Relaxed structures: Hg0.5625Cd0.4375S0.625Se0.1875Te0.1875/CdS0.75Te0.25 on GaSb(001)

Each layer is strained to the substrate's lattice, and an alloy is one quasirandom cell.

Bulk Hg0.5625Cd0.4375S0.625Se0.1875Te0.1875, strained in its (001) plane (7 Cd, 9 Hg, 10 S, 3 Se and 3 Te atoms), relaxed in r2SCAN+rVV10:
32
Lattice="8.6394 0 0 0 8.6394 0 0 0 11.9184" pbc="T T T"
Cd 4.403 4.323 0.466
Hg 8.606 4.352 0.598
Cd 4.33 0.018 0.743
Hg 8.618 8.635 0.806
S 2.19 0.039 2.158
S 6.44 0.045 2.163
Te 2.221 4.297 2.209
Se 6.436 4.283 2.166
Hg 6.362 6.543 3.575
Cd 6.519 2.09 3.687
Cd 2.349 6.659 3.682
Cd 2.092 1.996 3.804
S 8.591 2.022 5.188
Se 4.343 2.082 5.213
Te 8.633 6.526 5.184
S 4.36 6.602 5.23
Hg 4.353 4.404 6.543
Hg 8.573 4.136 6.608
Cd 4.327 8.613 6.836
Hg 0.001 0.052 6.924
Se 6.453 4.32 8.233
S 2.193 0.037 8.268
S 6.45 0.026 8.253
Te 2.165 4.275 8.276
Hg 6.473 2.119 9.733
Hg 6.495 6.551 9.707
Hg 2.14 6.597 9.8
Cd 2.146 1.992 9.895
S 4.337 2.088 11.179
S 8.601 2.105 11.199
S 4.348 6.564 11.179
S 8.604 6.561 11.188

A superlattice of the two layers (36 Cd, 12 Hg, 32 S, 5 Se and 11 Te atoms), relaxed in r2SCAN:
96
Lattice="8.6394 0 0 0 8.6394 0 0 0 35.5614" pbc="T T T"
Hg 8.599 4.348 0.507
Cd 4.436 4.103 0.556
Hg 0.036 0.022 0.72
Cd 4.268 0.214 0.835
S 6.479 0.092 2.118
S 2.144 0.086 2.221
Se 6.498 4.248 2.181
Te 2.18 4.259 2.193
Hg 6.368 6.57 3.507
Cd 2.353 6.636 3.644
Cd 6.567 2.07 3.724
Cd 2.049 2.03 3.877
Te 8.629 6.532 5.147
Se 4.352 2.086 5.199
S 4.37 6.601 5.181
S 8.581 2.028 5.271
Hg 4.349 4.417 6.524
Hg 8.569 4.184 6.626
Cd 4.333 8.605 6.805
Hg 0.003 0.007 6.946
S 6.441 0.014 8.247
Se 6.439 4.322 8.224
S 2.208 0.02 8.261
Te 2.176 4.277 8.271
Hg 6.489 2.121 9.714
Hg 6.494 6.539 9.701
Hg 2.15 6.591 9.808
Cd 2.152 1.98 9.88
S 4.348 2.078 11.163
S 8.604 2.097 11.188
S 4.359 6.553 11.172
S 8.602 6.556 11.175
Cd 4.405 4.309 12.374
Hg 8.616 4.347 12.516
Cd 4.374 0.007 12.641
Hg 8.568 8.627 12.716
S 2.194 0.013 13.996
S 6.434 0.007 14.13
Te 2.231 4.309 14.114
Se 6.438 4.284 14.066
Cd 2.134 1.949 15.624
Cd 6.491 2.104 15.592
Hg 6.366 6.483 15.57
Cd 2.32 6.689 15.577
S 8.632 2.058 17.003
Se 4.317 2.085 17.119
Te 0.02 6.551 17.137
S 4.307 6.567 17.159
Cd 0.125 4.101 18.471
Cd 4.196 4.378 18.469
Cd 8.57 0.197 18.744
Cd 4.366 8.604 18.728
S 2.14 0.066 20.03
S 2.149 4.255 19.998
Te 6.492 4.262 20.074
S 6.481 0.076 20.183
Cd 2.004 6.47 21.269
Cd 2.185 2.166 21.494
Cd 6.664 6.597 21.59
Cd 6.456 2.067 21.805
S 0.097 2.147 23.002
S 4.22 2.143 23.045
S 0.124 6.498 23.004
Te 4.231 6.492 22.955
Cd 0.175 0.006 24.415
Cd 0.155 4.317 24.389
Cd 4.163 4.201 24.544
Cd 4.157 0.112 24.572
Te 6.522 0.019 26.035
S 2.117 4.307 26.045
Te 6.517 4.307 26.027
S 2.119 0.02 26.056
Cd 2.148 2.156 27.446
Cd 2.159 6.49 27.414
Cd 6.477 2.169 27.801
Cd 6.468 6.477 27.769
S 0.102 2.146 28.97
S 4.21 2.146 28.984
S 0.101 6.504 28.96
S 4.209 6.504 28.975
Cd 0.184 4.32 30.278
Cd 4.123 4.329 30.329
Cd 0.069 0.012 30.359
Cd 4.244 0.001 30.41
S 6.498 0.035 31.671
S 2.131 0.019 31.848
Te 6.495 4.309 31.796
S 2.129 4.3 31.904
Cd 2.043 6.496 33.217
Cd 6.607 6.69 33.239
Cd 6.505 1.97 33.327
Cd 2.12 2.137 33.298
S 4.311 2.06 34.654
S 8.634 2.106 34.734
S 0.001 6.57 34.751
Te 4.322 6.554 34.81
